Relaxed surfaces of AcAsSr4Se4 (I4/m)

Miller indices refer to the conventional cell with roughly a = 9.9 Å, c = 6.3 Å. A slab's termination, or an adsorbate's site, needn't be the most stable one. Unless it was free, the lattice is the bulk crystal's, which may come from another functional.

A (310) slab (4 Ac, 4 As, 16 Se and 16 Sr atoms), relaxed in r2SCAN+rVV10:
40
Lattice="6.2811 0 0 3.1406 15.7272 0 0 0 25.3104" pbc="T T F"
Se 6.28 0 7.932
Se 3.141 3.152 7.933
As 6.282 6.298 7.897
Se 6.282 12.564 7.905
Sr 6.281 3.194 8.013
Ac 3.141 6.292 7.97
Se 3.14 9.445 7.956
Sr 6.282 9.419 8.012
Sr 3.142 12.566 8.001
Sr 6.281 15.711 8.045
Se 3.141 6.269 11.041
Sr 6.282 6.289 11.011
Sr 6.281 12.62 11.041
Ac 0 0.003 11.074
As 3.141 0.006 11.105
Sr 3.141 3.105 11.088
Se 6.281 3.148 11.134
Sr 3.14 9.448 11.108
Se 6.281 9.459 11.096
Se 3.141 12.584 11.076
Sr 3.141 6.332 14.222
Se 6.282 6.288 14.176
As 3.141 9.431 14.205
Ac 6.281 9.433 14.237
Se 6.28 12.579 14.234
Se 3.141 15.705 14.214
Sr 6.281 15.716 14.202
Sr 6.281 3.147 14.299
Se 3.14 3.167 14.269
Sr 3.14 12.544 14.269
Sr 6.281 0.017 17.299
Ac 3.14 3.144 17.341
Sr 6.281 6.242 17.297
Sr 3.141 9.452 17.266
Sr 6.28 12.597 17.31
As 6.281 3.138 17.414
Se 3.14 6.284 17.377
Se 6.282 9.436 17.378
Se 3.139 12.6 17.405
Se 6.281 15.719 17.354

A (001) slab (4 Ac, 4 As, 16 Se and 16 Sr atoms), relaxed in r2SCAN+rVV10:
40
Lattice="9.9468 0 0 0 9.9468 0 0 0 25.2217" pbc="T T F"
Se 6.982 0.955 7.878
Sr 4.011 2.047 7.948
Se 0.955 2.965 7.878
Sr 7.9 4.011 7.948
As 4.973 4.973 7.946
Sr 2.047 5.936 7.948
Se 8.992 6.982 7.878
Sr 5.936 7.9 7.948
Se 2.965 8.992 7.878
Ac 0 0 8.042
As 0 0 11.03
Sr 6.981 0.98 11.025
Sr 0.98 2.965 11.025
Ac 4.973 4.973 11.011
Sr 8.967 6.981 11.025
Sr 2.965 8.967 11.025
Se 3.995 1.981 11.054
Se 7.966 3.995 11.054
Se 1.981 5.952 11.054
Se 5.952 7.966 11.054
Ac 0 0 14.211
Se 6.954 0.978 14.168
Sr 3.993 2.008 14.196
Se 0.978 2.993 14.168
Sr 7.939 3.993 14.196
As 4.973 4.973 14.192
Sr 2.008 5.954 14.196
Se 8.968 6.954 14.168
Sr 5.954 7.939 14.196
Se 2.993 8.968 14.168
Ac 4.973 4.973 17.18
As 0 0 17.276
Sr 7.021 0.963 17.274
Se 4.019 2.009 17.344
Sr 0.963 2.926 17.274
Se 7.938 4.019 17.344
Se 2.009 5.928 17.344
Sr 8.984 7.021 17.274
Se 5.928 7.938 17.344
Sr 2.926 8.984 17.274

A (110) slab (2 Ac, 2 As, 8 Se and 8 Sr atoms), relaxed in r2SCAN+rVV10:
20
Lattice="6.2811 0 0 3.1406 7.0334 0 0 0 28.4373" pbc="T T F"
Se 6.281 1.559 7.898
Sr 3.141 1.58 8.054
Se 3.141 4.225 9.362
Sr 6.281 4.175 9.451
As 3.141 0 10.635
Ac 6.281 0.01 10.584
Sr 3.141 2.769 12.15
Se 6.281 2.778 12.18
Se 3.141 5.636 13.474
Sr 6.281 5.661 13.462
Se 3.141 1.397 14.963
Sr 6.281 1.373 14.975
Sr 3.141 4.265 16.287
Se 6.281 4.256 16.257
As 0 0 17.802
Ac 6.281 7.024 17.853
Sr 6.281 2.858 18.986
Se 3.141 2.809 19.075
Sr 3.141 5.454 20.383
Se 6.281 5.474 20.539

A (100) slab (3 Ac, 3 As, 12 Se and 12 Sr atoms), relaxed in r2SCAN+rVV10 with the first 10 atoms held:
30
Lattice="6.2811 0 0 0 9.9468 0 0 0 29.7093" pbc="T T F"
Se 0 2.988 12.873
Sr 3.141 2.952 12.873
Ac 0 0 13.848
As 3.141 0 13.848
Se 0 6.959 14.822
Sr 3.141 6.995 14.822
Se 3.141 3.999 15.833
Sr 0 3.999 15.869
Se 0 0.974 16.836
Sr 3.141 0.974 16.799
Se 3.141 7.871 7.906
Sr 0 7.758 8.009
As 0 4.927 8.878
Ac 3.141 4.984 8.933
Se 3.141 2.03 9.884
Sr 0 2.099 9.945
Se 0 9.01 10.81
Sr 3.141 9.025 10.801
Sr 0 5.954 11.824
Se 3.141 5.961 11.85
Sr 0 7.914 17.84
Se 3.141 7.932 17.818
As 0 4.949 18.893
Ac 3.141 4.934 18.945
Sr 0 1.952 19.7
Se 3.141 1.947 19.774
Sr 3.141 8.986 20.697
Se 0 9.063 20.784
Sr 0 6.228 21.654
Se 3.141 6.152 21.802
